Relaxed point defects in BaLu2Te4 (Pnma)

Each is one defect in a periodic cell, named by the atoms that it adds and removes. Nearby atoms may have rearranged, and its site needn't be the most stable one. Unless it was free, the lattice is the bulk crystal's, which may come from another functional.

Te in place of one Ba atom (Ba11Lu24Te49, charge +2), relaxed in r2SCAN+rVV10:
84
Lattice="0 -13.157 0 -13.5705 0 0 0 0 -15.9485" pbc="T T T"
Te -11.841 -9.93 -15.473
Te -11.872 -5.482 -15.503
Te -11.831 -1.046 -15.476
Te -8.041 -9.922 -14.717
Te -8.005 -5.484 -14.737
Te -8.03 -1.045 -14.722
Lu -1.084 -9.845 -14.464
Lu -1.077 -1.12 -14.46
Lu -1.104 -5.483 -14.427
Lu -5.978 -12.061 -14.26
Lu -6.011 -7.695 -14.191
Lu -6.012 -3.272 -14.2
Te -4.021 -5.483 -13.481
Te -3.998 -9.913 -13.415
Te -3.988 -1.054 -13.421
Ba -10.337 -7.71 -13.29
Ba -10.333 -3.26 -13.296
Te -10.377 -12.067 -12.695
Te -0.038 -12.058 -12.576
Te -0.38 -7.681 -12.526
Te -0.375 -3.283 -12.523
Te -7.425 -12.051 -11.522
Te -7.174 -7.685 -11.416
Te -7.175 -3.269 -11.424
Ba -3.499 -12.062 -10.677
Ba -3.59 -7.664 -10.716
Ba -3.584 -3.297 -10.716
Te -10.725 -0.946 -10.558
Te -10.731 -9.977 -10.519
Te -10.807 -5.475 -10.509
Lu -12.851 -7.596 -9.77
Lu -12.855 -3.374 -9.756
Lu -12.847 -12.049 -9.638
Lu -7.805 -9.845 -9.46
Lu -7.883 -5.475 -9.542
Lu -7.8 -1.105 -9.468
Te -1.216 -9.842 -9.203
Te -1.277 -5.484 -9.17
Te -1.203 -1.109 -9.203
Te -5.047 -9.899 -8.434
Te -5.101 -5.481 -8.424
Te -5.045 -1.063 -8.435
Te -8.525 -7.679 -7.568
Te -8.532 -3.266 -7.579
Te -8.477 -12.059 -7.529
Te -12.333 -12.063 -6.751
Te -12.333 -7.69 -6.838
Te -12.335 -3.28 -6.831
Lu -5.689 -12.059 -6.4
Lu -5.694 -7.674 -6.442
Lu -5.699 -3.287 -6.446
Lu -0.786 -9.862 -6.217
Lu -0.775 -5.481 -6.208
Lu -0.786 -1.104 -6.219
Te -2.766 -12.06 -5.505
Te -2.783 -7.669 -5.519
Te -2.784 -3.293 -5.524
Ba -10.032 -5.482 -5.25
Ba -10.015 -9.864 -5.237
Ba -10.015 -1.102 -5.23
Te -6.452 -5.48 -4.559
Te -6.422 -9.853 -4.532
Te -6.43 -1.111 -4.537
Te -13.197 -9.866 -3.445
Te -13.201 -5.491 -3.441
Te -13.204 -1.114 -3.445
Ba -3.239 -9.866 -2.73
Ba -3.252 -5.486 -2.728
Ba -3.237 -1.099 -2.731
Te -9.563 -12.063 -2.493
Te -9.559 -7.682 -2.47
Te -9.563 -3.294 -2.464
Lu -7.584 -9.886 -1.73
Lu -7.575 -5.492 -1.735
Lu -7.588 -1.09 -1.736
Lu -12.465 -12.066 -1.536
Lu -12.456 -7.694 -1.522
Lu -12.467 -3.278 -1.524
Te -5.554 -12.066 -1.23
Te -5.567 -7.694 -1.181
Te -5.574 -3.282 -1.193
Te -1.707 -7.679 -0.456
Te -1.706 -3.29 -0.455
Te -1.71 -12.063 -0.441

Te in place of one Ba atom (Ba11Lu24Te49, charge -2), loosely relaxed in r2SCAN+rVV10:
84
Lattice="0 -13.157 0 -13.5705 0 0 0 0 -15.9485" pbc="T T T"
Te -11.885 -1.057 -15.577
Te -11.898 -9.89 -15.536
Te -11.879 -5.491 -15.525
Te -8.064 -9.885 -14.789
Te -8.049 -5.486 -14.774
Te -8.047 -1.077 -14.796
Lu -1.144 -9.809 -14.505
Lu -1.129 -5.468 -14.454
Lu -1.096 -1.031 -14.449
Lu -6.054 -3.246 -14.253
Lu -6.103 -12.051 -14.206
Lu -6.063 -7.7 -14.249
Te -4.072 -9.842 -13.532
Te -4.052 -5.474 -13.511
Te -4.04 -1.087 -13.518
Ba -10.357 -3.236 -13.306
Ba -10.366 -7.847 -13.231
Te -0.7 -11.923 -12.572
Te -0.415 -3.286 -12.556
Te -0.391 -7.654 -12.549
Te -11.07 -0.18 -12.061
Te -7.123 -12.051 -11.39
Te -7.152 -7.654 -11.429
Te -7.175 -3.255 -11.43
Ba -3.553 -7.683 -10.753
Ba -3.55 -3.273 -10.756
Ba -3.606 -12.036 -10.72
Te -10.805 -5.476 -10.523
Te -10.772 -9.78 -10.325
Lu -12.693 -12.075 -9.966
Lu -12.788 -7.688 -9.75
Lu -12.854 -3.355 -9.769
Te -10.633 -1.332 -9.6
Lu -7.868 -9.855 -9.534
Lu -7.893 -5.465 -9.536
Lu -7.674 -1.06 -9.469
Te -1.184 -1.08 -9.251
Te -1.21 -9.881 -9.228
Te -1.269 -5.501 -9.171
Te -5.075 -5.467 -8.454
Te -5.054 -9.833 -8.413
Te -4.946 -1.101 -8.354
Te -8.393 -12.021 -7.494
Te -8.466 -7.643 -7.53
Te -8.397 -3.31 -7.473
Te -12.34 -12.027 -6.883
Te -12.338 -7.644 -6.8
Te -12.351 -3.313 -6.79
Lu -5.672 -7.649 -6.459
Lu -5.627 -12.026 -6.413
Lu -5.621 -3.297 -6.417
Lu -0.761 -9.853 -6.285
Lu -0.742 -1.063 -6.287
Lu -0.773 -5.484 -6.229
Te -2.727 -12.04 -5.498
Te -2.765 -7.659 -5.506
Te -2.723 -3.267 -5.495
Ba -10.03 -9.857 -5.303
Ba -10.016 -5.473 -5.265
Ba -10.019 -1.072 -5.296
Te -6.399 -9.836 -4.544
Te -6.393 -5.475 -4.539
Te -6.39 -1.088 -4.546
Te -13.194 -9.857 -3.499
Te -13.194 -5.474 -3.452
Te -13.197 -1.083 -3.495
Ba -3.231 -9.843 -2.752
Ba -3.223 -5.452 -2.751
Ba -3.222 -1.078 -2.742
Te -9.545 -12.048 -2.548
Te -9.552 -7.665 -2.528
Te -9.557 -3.273 -2.519
Lu -7.576 -5.471 -1.759
Lu -7.57 -9.863 -1.743
Lu -7.564 -1.081 -1.745
Lu -12.461 -12.04 -1.559
Lu -12.465 -7.703 -1.544
Lu -12.483 -3.259 -1.541
Te -5.549 -12.044 -1.214
Te -5.556 -7.649 -1.238
Te -5.552 -3.292 -1.243
Te -1.719 -12.034 -0.529
Te -1.727 -7.622 -0.523
Te -1.719 -3.266 -0.479

Te in place of one Ba atom (Ba11Lu24Te49, charge -4), loosely relaxed in r2SCAN+rVV10:
84
Lattice="0 -13.157 0 -13.5705 0 0 0 0 -15.9485" pbc="T T T"
Te -11.932 -9.92 -15.619
Te -11.93 -1.049 -15.611
Te -11.828 -5.486 -15.443
Te -7.998 -9.895 -14.843
Te -7.996 -1.058 -14.841
Te -8.107 -5.475 -14.73
Lu -1.138 -9.883 -14.49
Lu -1.137 -1.083 -14.495
Lu -1.068 -5.483 -14.428
Lu -6.089 -7.659 -14.256
Lu -6.084 -3.29 -14.257
Lu -6.049 -12.053 -14.193
Te -4.055 -9.828 -13.538
Te -4.025 -5.479 -13.49
Te -4.053 -1.128 -13.54
Ba -10.426 -8.407 -12.967
Ba -10.42 -2.572 -12.974
Te -0.724 -12.064 -12.608
Te -10.553 -12.038 -12.501
Te -0.388 -7.708 -12.528
Te -0.389 -3.257 -12.53
Te -7.157 -7.7 -11.423
Te -7.157 -3.271 -11.423
Te -6.9 -12.063 -11.333
Ba -3.504 -12.059 -10.694
Ba -3.537 -7.709 -10.745
Ba -3.532 -3.246 -10.745
Te -10.833 -5.481 -10.582
Lu -12.396 -12.047 -10.27
Te -10.752 -9.577 -9.713
Lu -12.838 -7.599 -9.686
Lu -12.839 -3.36 -9.684
Te -10.753 -1.374 -9.735
Lu -7.958 -5.487 -9.554
Lu -7.817 -9.892 -9.507
Lu -7.813 -1.077 -9.504
Te -1.144 -9.904 -9.268
Te -1.139 -1.048 -9.267
Te -1.329 -5.478 -9.133
Te -5.11 -5.481 -8.486
Te -5.015 -9.846 -8.391
Te -5.011 -1.122 -8.389
Te -8.39 -12.063 -7.499
Te -8.403 -7.622 -7.481
Te -8.407 -3.339 -7.486
Te -12.341 -12.062 -6.942
Te -12.391 -7.607 -6.725
Te -12.386 -3.361 -6.727
Lu -5.619 -12.064 -6.433
Lu -5.636 -7.647 -6.444
Lu -5.636 -3.318 -6.442
Lu -0.745 -9.892 -6.318
Lu -0.741 -1.072 -6.318
Lu -0.805 -5.486 -6.2
Te -2.727 -12.062 -5.495
Te -2.759 -7.692 -5.488
Te -2.755 -3.274 -5.488
Ba -10.066 -9.867 -5.375
Ba -10.064 -1.099 -5.369
Ba -10.018 -5.485 -5.257
Te -6.389 -9.861 -4.563
Te -6.396 -1.107 -4.563
Te -6.382 -5.482 -4.516
Te -13.211 -9.838 -3.505
Te -13.209 -1.14 -3.506
Te -13.222 -5.479 -3.421
Ba -3.231 -9.855 -2.752
Ba -3.222 -5.481 -2.737
Ba -3.226 -1.109 -2.749
Te -9.563 -12.064 -2.601
Te -9.557 -7.687 -2.539
Te -9.552 -3.286 -2.539
Lu -7.572 -9.883 -1.783
Lu -7.572 -1.091 -1.78
Lu -7.587 -5.492 -1.705
Lu -12.501 -12.068 -1.615
Lu -12.471 -7.659 -1.494
Lu -12.462 -3.312 -1.489
Te -5.549 -12.064 -1.241
Te -5.554 -7.668 -1.247
Te -5.555 -3.303 -1.248
Te -1.751 -12.06 -0.557
Te -1.732 -7.647 -0.484
Te -1.728 -3.322 -0.481

Te in place of one Ba atom (Ba11Lu24Te49, charge -1, atomic moments summing to 0.6 μB), loosely relaxed in r2SCAN+rVV10:
84
Lattice="0 -13.157 0 -13.5705 0 0 0 0 -15.9485" pbc="T T T"
Te -11.891 -1.077 -15.593
Te -11.865 -9.916 -15.523
Te -11.866 -5.482 -15.513
Te -8.038 -9.881 -14.775
Te -8.04 -5.481 -14.751
Te -8.046 -1.075 -14.791
Lu -1.091 -9.824 -14.505
Lu -1.114 -1.089 -14.512
Lu -1.103 -5.474 -14.441
Lu -6.085 -12.056 -14.22
Lu -6.033 -7.698 -14.247
Lu -6.051 -3.253 -14.245
Te -4.021 -9.887 -13.505
Te -4.029 -5.466 -13.501
Te -4.03 -1.084 -13.507
Ba -10.355 -3.199 -13.268
Ba -10.36 -7.831 -13.231
Te -0.54 -12.034 -12.568
Te -0.372 -3.252 -12.551
Te -0.392 -7.67 -12.538
Te -10.938 -13.067 -12.187
Te -7.163 -12.054 -11.405
Te -7.147 -7.657 -11.432
Te -7.179 -3.256 -11.428
Ba -3.581 -7.688 -10.751
Ba -3.592 -12.058 -10.709
Ba -3.563 -3.269 -10.746
Te -10.827 -5.478 -10.513
Te -10.766 -9.72 -10.281
Lu -12.676 -11.987 -9.872
Te -10.705 -1.304 -9.819
Lu -12.81 -7.674 -9.737
Lu -12.92 -3.427 -9.746
Lu -7.86 -9.847 -9.521
Lu -7.907 -5.471 -9.541
Lu -7.675 -1.061 -9.471
Te -1.168 -1.065 -9.26
Te -1.227 -9.883 -9.22
Te -1.319 -5.523 -9.154
Te -5.101 -5.462 -8.453
Te -5.06 -9.846 -8.415
Te -4.955 -1.098 -8.356
Te -8.426 -12.041 -7.515
Te -8.473 -7.642 -7.529
Te -8.453 -3.277 -7.522
Te -12.339 -12.035 -6.846
Te -12.349 -7.646 -6.792
Te -12.341 -3.296 -6.821
Lu -5.683 -7.649 -6.456
Lu -5.653 -12.029 -6.412
Lu -5.656 -3.297 -6.424
Lu -0.769 -9.853 -6.268
Lu -0.769 -1.069 -6.295
Lu -0.776 -5.485 -6.213
Te -2.745 -12.042 -5.504
Te -2.774 -7.662 -5.515
Te -2.747 -3.274 -5.511
Ba -10.025 -9.851 -5.293
Ba -10.016 -5.473 -5.264
Ba -10.021 -1.073 -5.271
Te -6.405 -9.838 -4.543
Te -6.412 -5.47 -4.541
Te -6.403 -1.089 -4.548
Te -13.197 -9.854 -3.487
Te -13.21 -1.095 -3.505
Te -13.199 -5.49 -3.448
Ba -3.233 -5.466 -2.757
Ba -3.234 -9.846 -2.75
Ba -3.226 -1.087 -2.75
Te -9.545 -12.045 -2.538
Te -9.551 -7.666 -2.514
Te -9.551 -3.279 -2.518
Lu -7.567 -9.863 -1.738
Lu -7.577 -5.473 -1.745
Lu -7.568 -1.083 -1.747
Lu -12.463 -12.054 -1.57
Lu -12.47 -3.271 -1.557
Lu -12.455 -7.708 -1.524
Te -5.547 -12.051 -1.222
Te -5.549 -7.65 -1.236
Te -5.553 -3.29 -1.232
Te -1.719 -12.04 -0.516
Te -1.72 -7.639 -0.496
Te -1.718 -3.303 -0.491

Te in place of one Ba atom (Ba11Lu24Te49, charge -3, atomic moments summing to 0.6 μB), relaxed in r2SCAN+rVV10:
84
Lattice="0 -13.157 0 -13.5705 0 0 0 0 -15.9485" pbc="T T T"
Te -11.916 -9.893 -15.628
Te -11.916 -1.077 -15.623
Te -11.821 -5.485 -15.443
Te -8.011 -9.88 -14.826
Te -8.01 -1.074 -14.826
Te -8.1 -5.478 -14.716
Lu -1.12 -9.855 -14.502
Lu -1.12 -1.109 -14.503
Lu -1.06 -5.481 -14.423
Lu -6.075 -12.053 -14.205
Lu -6.072 -7.659 -14.241
Lu -6.071 -3.289 -14.246
Te -4.049 -9.852 -13.517
Te -4.014 -5.478 -13.489
Te -4.047 -1.104 -13.519
Ba -10.4 -8.207 -13.042
Ba -10.397 -2.758 -13.041
Te -10.777 -12.057 -12.618
Te -0.617 -12.061 -12.616
Te -0.378 -7.706 -12.524
Te -0.38 -3.255 -12.524
Te -7.136 -12.058 -11.377
Te -7.137 -7.693 -11.411
Te -7.143 -3.27 -11.415
Ba -3.572 -12.059 -10.725
Ba -3.539 -7.702 -10.736
Ba -3.534 -3.255 -10.739
Te -10.827 -5.478 -10.561
Lu -12.47 -12.055 -10.141
Te -10.73 -9.609 -9.813
Te -10.73 -1.345 -9.814
Lu -12.83 -7.615 -9.683
Lu -12.83 -3.34 -9.682
Lu -7.797 -9.863 -9.468
Lu -7.934 -5.482 -9.545
Lu -7.797 -1.099 -9.469
Te -1.157 -9.921 -9.269
Te -1.157 -1.036 -9.269
Te -1.31 -5.475 -9.148
Te -5.094 -5.481 -8.471
Te -5 -9.856 -8.389
Te -5 -1.111 -8.393
Te -8.39 -12.06 -7.485
Te -8.407 -7.624 -7.476
Te -8.409 -3.339 -7.478
Te -12.332 -12.06 -6.919
Te -12.378 -7.625 -6.737
Te -12.378 -3.347 -6.735
Lu -5.62 -12.065 -6.422
Lu -5.635 -7.648 -6.437
Lu -5.634 -3.316 -6.435
Lu -0.748 -9.894 -6.312
Lu -0.746 -1.071 -6.314
Lu -0.799 -5.487 -6.212
Te -2.726 -12.063 -5.486
Te -2.753 -7.692 -5.494
Te -2.748 -3.273 -5.495
Ba -10.053 -9.868 -5.348
Ba -10.019 -5.485 -5.256
Ba -10.052 -1.098 -5.349
Te -6.387 -9.86 -4.554
Te -6.393 -1.109 -4.555
Te -6.378 -5.483 -4.511
Te -13.207 -9.843 -3.503
Te -13.209 -1.135 -3.505
Te -13.222 -5.482 -3.439
Ba -3.227 -9.858 -2.746
Ba -3.235 -5.481 -2.747
Ba -3.223 -1.106 -2.745
Te -9.55 -12.066 -2.585
Te -9.552 -7.685 -2.533
Te -9.548 -3.294 -2.533
Lu -7.568 -9.883 -1.772
Lu -7.57 -1.099 -1.771
Lu -7.582 -5.494 -1.704
Lu -12.484 -12.068 -1.612
Lu -12.466 -7.65 -1.515
Lu -12.462 -3.318 -1.513
Te -5.548 -12.067 -1.227
Te -5.55 -7.668 -1.232
Te -5.551 -3.306 -1.235
Te -1.735 -12.061 -0.537
Te -1.729 -7.639 -0.483
Te -1.725 -3.326 -0.482

Te in place of one Lu atom (Ba12Lu23Te49, charge +1), relaxed in r2SCAN+rVV10:
84
Lattice="0 -13.157 0 -13.5705 0 0 0 0 -15.9485" pbc="T T T"
Te -11.893 -9.884 -15.531
Te -11.849 -5.483 -15.458
Te -11.893 -1.088 -15.528
Te -8.023 -9.864 -14.751
Te -8.017 -1.095 -14.754
Te -8.01 -5.481 -14.75
Lu -1.108 -9.838 -14.387
Lu -1.11 -5.482 -14.406
Lu -1.109 -1.126 -14.386
Lu -6.014 -12.052 -14.196
Lu -6.002 -7.668 -14.195
Lu -5.999 -3.289 -14.198
Te -4.007 -9.874 -13.478
Te -4.007 -5.481 -13.456
Te -4.009 -1.085 -13.479
Ba -10.337 -12.064 -13.228
Ba -10.314 -7.678 -13.198
Ba -10.301 -3.285 -13.203
Te -0.377 -12.059 -12.521
Te -0.344 -7.673 -12.506
Te -0.343 -3.288 -12.508
Te -7.162 -12.059 -11.418
Te -7.138 -7.677 -11.412
Te -7.141 -3.289 -11.414
Ba -3.563 -12.061 -10.692
Ba -3.549 -7.673 -10.689
Ba -3.542 -3.292 -10.687
Te -10.796 -9.872 -10.455
Te -10.793 -1.092 -10.455
Te -10.787 -5.482 -10.44
Lu -12.785 -12.058 -9.734
Lu -12.776 -7.676 -9.707
Lu -12.773 -3.284 -9.711
Lu -7.879 -9.866 -9.514
Lu -7.868 -5.484 -9.51
Lu -7.875 -1.096 -9.513
Te -1.228 -9.866 -9.197
Te -1.21 -5.481 -9.175
Te -1.226 -1.093 -9.199
Te -5.079 -9.869 -8.416
Te -5.068 -5.487 -8.416
Te -5.076 -1.102 -8.416
Te -8.482 -12.06 -7.537
Te -8.488 -7.672 -7.537
Te -8.485 -3.294 -7.538
Te -12.341 -12.065 -6.775
Te -12.35 -7.698 -6.75
Te -12.364 -3.28 -6.746
Lu -5.687 -12.065 -6.443
Lu -5.69 -7.676 -6.439
Lu -5.685 -3.297 -6.44
Lu -0.801 -9.896 -6.271
Lu -0.809 -1.073 -6.273
Lu -0.791 -5.496 -6.228
Te -2.77 -12.061 -5.471
Te -2.766 -7.69 -5.488
Te -2.761 -3.285 -5.495
Ba -9.993 -9.863 -5.287
Ba -10.012 -5.485 -5.266
Ba -9.99 -1.108 -5.289
Te -6.42 -9.875 -4.534
Te -6.404 -5.484 -4.531
Te -6.417 -1.101 -4.535
Te -13.183 -9.825 -3.441
Te -13.203 -5.484 -3.437
Te -13.181 -1.15 -3.447
Ba -3.263 -9.843 -2.734
Ba -3.231 -5.482 -2.721
Ba -3.26 -1.123 -2.739
Te -9.521 -12.066 -2.533
Te -9.562 -7.676 -2.482
Te -9.559 -3.299 -2.487
Lu -7.572 -5.492 -1.755
Lu -7.565 -9.851 -1.743
Lu -7.563 -1.13 -1.745
Te -12.508 -12.066 -1.621
Lu -12.46 -7.626 -1.499
Lu -12.454 -3.343 -1.496
Te -5.538 -12.066 -1.193
Te -5.554 -7.673 -1.193
Te -5.554 -3.303 -1.196
Te -1.684 -12.062 -0.512
Te -1.704 -7.666 -0.443
Te -1.7 -3.296 -0.445

Te in place of one Lu atom (Ba12Lu23Te49, charge -1), relaxed in r2SCAN+rVV10:
84
Lattice="0 -13.157 0 -13.5705 0 0 0 0 -15.9485" pbc="T T T"
Te -11.906 -9.881 -15.521
Te -11.903 -5.486 -15.481
Te -11.908 -1.089 -15.52
Te -8.04 -5.482 -14.751
Te -8.084 -9.892 -14.733
Te -8.084 -1.065 -14.731
Lu -1.174 -9.883 -14.506
Lu -1.175 -1.078 -14.508
Lu -1.144 -5.483 -14.4
Lu -6.057 -12.053 -14.193
Lu -6.049 -7.689 -14.197
Lu -6.053 -3.267 -14.192
Te -4.071 -9.851 -13.488
Te -4.073 -1.107 -13.491
Te -4.06 -5.479 -13.43
Ba -10.365 -7.674 -13.285
Ba -10.367 -3.293 -13.288
Ba -10.581 -12.065 -13.104
Te -0.657 -12.058 -12.73
Te -0.384 -7.702 -12.537
Te -0.387 -3.259 -12.538
Te -7.159 -12.056 -11.399
Te -7.152 -7.677 -11.4
Te -7.166 -3.286 -11.402
Ba -3.503 -12.058 -10.731
Ba -3.501 -7.709 -10.701
Ba -3.503 -3.244 -10.706
Te -10.791 -5.484 -10.491
Te -10.651 -9.712 -10.421
Te -10.646 -1.257 -10.422
Te -12.315 -12.066 -9.867
Lu -12.804 -7.658 -9.737
Lu -12.804 -3.307 -9.737
Lu -7.765 -9.868 -9.467
Lu -7.883 -5.483 -9.502
Lu -7.764 -1.087 -9.466
Te -1.032 -10.001 -9.224
Te -1.24 -5.478 -9.172
Te -1.032 -0.964 -9.223
Te -4.978 -9.874 -8.384
Te -5.07 -5.479 -8.446
Te -4.977 -1.09 -8.387
Te -8.488 -12.058 -7.532
Te -8.449 -7.674 -7.511
Te -8.448 -3.287 -7.514
Te -12.324 -7.661 -6.793
Te -12.32 -3.303 -6.792
Te -12.343 -12.062 -6.351
Lu -5.682 -12.061 -6.404
Lu -5.649 -7.659 -6.432
Lu -5.65 -3.303 -6.43
Lu -0.734 -9.909 -6.227
Lu -0.757 -5.478 -6.221
Lu -0.732 -1.053 -6.224
Te -2.779 -12.059 -5.487
Te -2.744 -7.676 -5.511
Te -2.746 -3.286 -5.507
Ba -10.013 -5.484 -5.256
Ba -10.036 -9.855 -5.232
Ba -10.031 -1.108 -5.231
Te -6.424 -9.855 -4.53
Te -6.404 -5.481 -4.526
Te -6.427 -1.112 -4.528
Te -13.24 -9.798 -3.398
Te -13.197 -5.483 -3.442
Te -13.244 -1.179 -3.395
Ba -3.249 -5.482 -2.751
Ba -3.256 -9.847 -2.745
Ba -3.253 -1.112 -2.742
Te -9.572 -12.065 -2.477
Te -9.576 -7.671 -2.464
Te -9.576 -3.301 -2.464
Lu -7.592 -9.882 -1.73
Lu -7.584 -5.489 -1.747
Lu -7.591 -1.1 -1.726
Lu -12.51 -12.065 -1.583
Lu -12.505 -7.662 -1.514
Lu -12.503 -3.308 -1.512
Te -5.583 -12.065 -1.192
Te -5.586 -7.679 -1.192
Te -5.585 -3.294 -1.188
Te -1.76 -12.058 -0.592
Te -1.753 -7.63 -0.475
Te -1.754 -3.334 -0.471

Te in place of one Lu atom (Ba12Lu23Te49, charge -3), loosely relaxed in r2SCAN+rVV10:
84
Lattice="0 -13.157 0 -13.5705 0 0 0 0 -15.9485" pbc="T T T"
Te -11.887 -9.876 -15.538
Te -11.928 -5.469 -15.548
Te -11.881 -1.09 -15.536
Te -8.032 -9.881 -14.75
Te -7.997 -5.472 -14.764
Te -8.027 -1.082 -14.755
Lu -1.104 -9.938 -14.386
Lu -1.155 -5.475 -14.425
Lu -1.1 -1.019 -14.392
Lu -5.998 -12.054 -14.183
Lu -6.023 -7.692 -14.137
Lu -6.017 -3.264 -14.146
Te -4.019 -9.869 -13.472
Te -4.018 -1.091 -13.478
Ba -10.349 -7.599 -13.403
Te -4.044 -5.482 -13.449
Ba -10.35 -3.328 -13.332
Ba -10.408 -12.061 -13.2
Te -0.379 -12.058 -12.53
Te -0.429 -7.655 -12.549
Te -0.423 -3.293 -12.545
Te -7.041 -12.089 -11.417
Te -7.129 -7.726 -11.377
Te -7.137 -3.297 -11.388
Ba -3.402 -12.056 -10.653
Ba -3.591 -7.704 -10.654
Ba -3.582 -3.253 -10.663
Te -10.705 -9.135 -10.512
Te -10.876 -5.461 -10.518
Te -10.689 -1.618 -10.48
Te -10.93 -11.904 -10.01
Lu -13 -7.582 -9.701
Lu -12.941 -3.313 -9.713
Lu -8.119 -10.06 -9.502
Lu -7.966 -5.511 -9.53
Lu -7.986 -1.022 -9.491
Te -1.234 -9.825 -9.195
Te -1.23 -1.122 -9.196
Te -1.384 -5.445 -9.121
Te -5.193 -9.904 -8.442
Te -5.156 -5.49 -8.424
Te -5.123 -1.093 -8.415
Te -8.486 -7.708 -7.494
Te -8.482 -3.304 -7.496
Te -8.384 -12.111 -7.285
Te -12.371 -7.642 -6.777
Te -12.369 -3.329 -6.774
Te -12.378 -12.072 -6.616
Lu -5.688 -7.702 -6.451
Lu -5.593 -12.068 -6.397
Lu -5.685 -3.287 -6.44
Lu -0.764 -9.906 -6.321
Lu -0.769 -1.063 -6.321
Lu -0.817 -5.487 -6.204
Te -2.786 -7.683 -5.468
Te -2.782 -3.29 -5.461
Te -2.744 -12.061 -5.439
Ba -10.097 -9.88 -5.252
Ba -10.027 -5.496 -5.278
Ba -10.102 -1.115 -5.243
Te -6.403 -9.86 -4.506
Te -6.41 -5.494 -4.523
Te -6.4 -1.126 -4.504
Te -13.244 -9.833 -3.437
Te -13.218 -5.482 -3.437
Te -13.256 -1.139 -3.435
Ba -3.243 -9.855 -2.728
Ba -3.244 -5.485 -2.709
Ba -3.246 -1.11 -2.728
Te -9.572 -12.071 -2.477
Te -9.58 -7.681 -2.468
Te -9.574 -3.309 -2.472
Lu -7.576 -9.878 -1.751
Lu -7.57 -5.503 -1.764
Lu -7.574 -1.116 -1.757
Lu -12.512 -12.064 -1.583
Lu -12.526 -7.687 -1.546
Lu -12.521 -3.271 -1.547
Te -5.572 -12.07 -1.196
Te -5.573 -7.685 -1.164
Te -5.575 -3.305 -1.169
Te -1.737 -12.058 -0.512
Te -1.735 -7.686 -0.446
Te -1.735 -3.273 -0.449

Te in place of one Lu atom (Ba12Lu23Te49, charge -2, atomic moments summing to 0.6 μB), loosely relaxed in r2SCAN+rVV10:
84
Lattice="0 -13.157 0 -13.5705 0 0 0 0 -15.9485" pbc="T T T"
Te -11.932 -5.459 -15.57
Te -11.896 -9.882 -15.533
Te -11.885 -1.075 -15.53
Te -8.006 -5.467 -14.764
Te -8.065 -9.888 -14.732
Te -8.058 -1.079 -14.735
Lu -1.125 -9.932 -14.397
Lu -1.158 -5.467 -14.441
Lu -1.116 -1.016 -14.404
Lu -6.045 -12.056 -14.159
Lu -6.02 -3.258 -14.172
Lu -6.038 -7.695 -14.141
Te -4.046 -9.883 -13.457
Te -4.048 -5.477 -13.466
Te -4.04 -1.075 -13.461
Ba -10.369 -7.588 -13.423
Ba -10.367 -3.322 -13.329
Ba -10.48 -12.051 -13.1
Te -0.431 -7.646 -12.565
Te -0.416 -3.287 -12.556
Te -0.423 -12.053 -12.532
Te -7.187 -12.096 -11.382
Te -7.138 -7.723 -11.375
Te -7.133 -3.323 -11.398
Ba -3.59 -7.695 -10.669
Ba -3.569 -3.254 -10.677
Ba -3.417 -12.054 -10.646
Te -10.706 -9.219 -10.558
Te -10.856 -5.455 -10.524
Te -10.667 -1.53 -10.474
Te -11.212 -11.885 -9.78
Lu -12.982 -7.565 -9.733
Lu -12.914 -3.306 -9.736
Lu -8.075 -10.009 -9.457
Lu -7.949 -5.523 -9.528
Lu -7.885 -1.122 -9.459
Te -1.228 -9.81 -9.209
Te -1.198 -1.107 -9.22
Te -1.362 -5.435 -9.136
Te -5.171 -9.903 -8.437
Te -5.143 -5.494 -8.423
Te -5.072 -1.106 -8.391
Te -8.495 -7.699 -7.485
Te -8.477 -3.33 -7.484
Te -8.361 -12.135 -7.327
Te -12.35 -7.651 -6.806
Te -12.343 -3.328 -6.794
Te -12.341 -12.068 -6.675
Lu -5.687 -7.704 -6.452
Lu -5.58 -12.068 -6.381
Lu -5.678 -3.304 -6.426
Lu -0.782 -9.858 -6.337
Lu -0.782 -1.111 -6.345
Lu -0.79 -5.49 -6.216
Te -2.715 -12.063 -5.464
Te -2.779 -7.675 -5.48
Te -2.769 -3.301 -5.472
Ba -10.031 -5.502 -5.252
Ba -10.051 -9.881 -5.241
Ba -10.054 -1.127 -5.238
Te -6.399 -9.867 -4.502
Te -6.406 -5.506 -4.52
Te -6.389 -1.127 -4.495
Te -13.221 -9.856 -3.476
Te -13.23 -1.105 -3.479
Te -13.209 -5.482 -3.447
Ba -3.238 -9.86 -2.733
Ba -3.242 -5.486 -2.708
Ba -3.24 -1.102 -2.737
Te -9.562 -12.073 -2.482
Te -9.572 -7.688 -2.461
Te -9.568 -3.304 -2.468
Lu -7.565 -5.502 -1.76
Lu -7.573 -9.886 -1.726
Lu -7.574 -1.11 -1.731
Lu -12.498 -12.06 -1.582
Lu -12.519 -7.697 -1.561
Lu -12.515 -3.254 -1.565
Te -5.57 -12.073 -1.166
Te -5.573 -7.691 -1.16
Te -5.571 -3.3 -1.178
Te -1.731 -12.056 -0.526
Te -1.73 -7.69 -0.463
Te -1.73 -3.26 -0.467
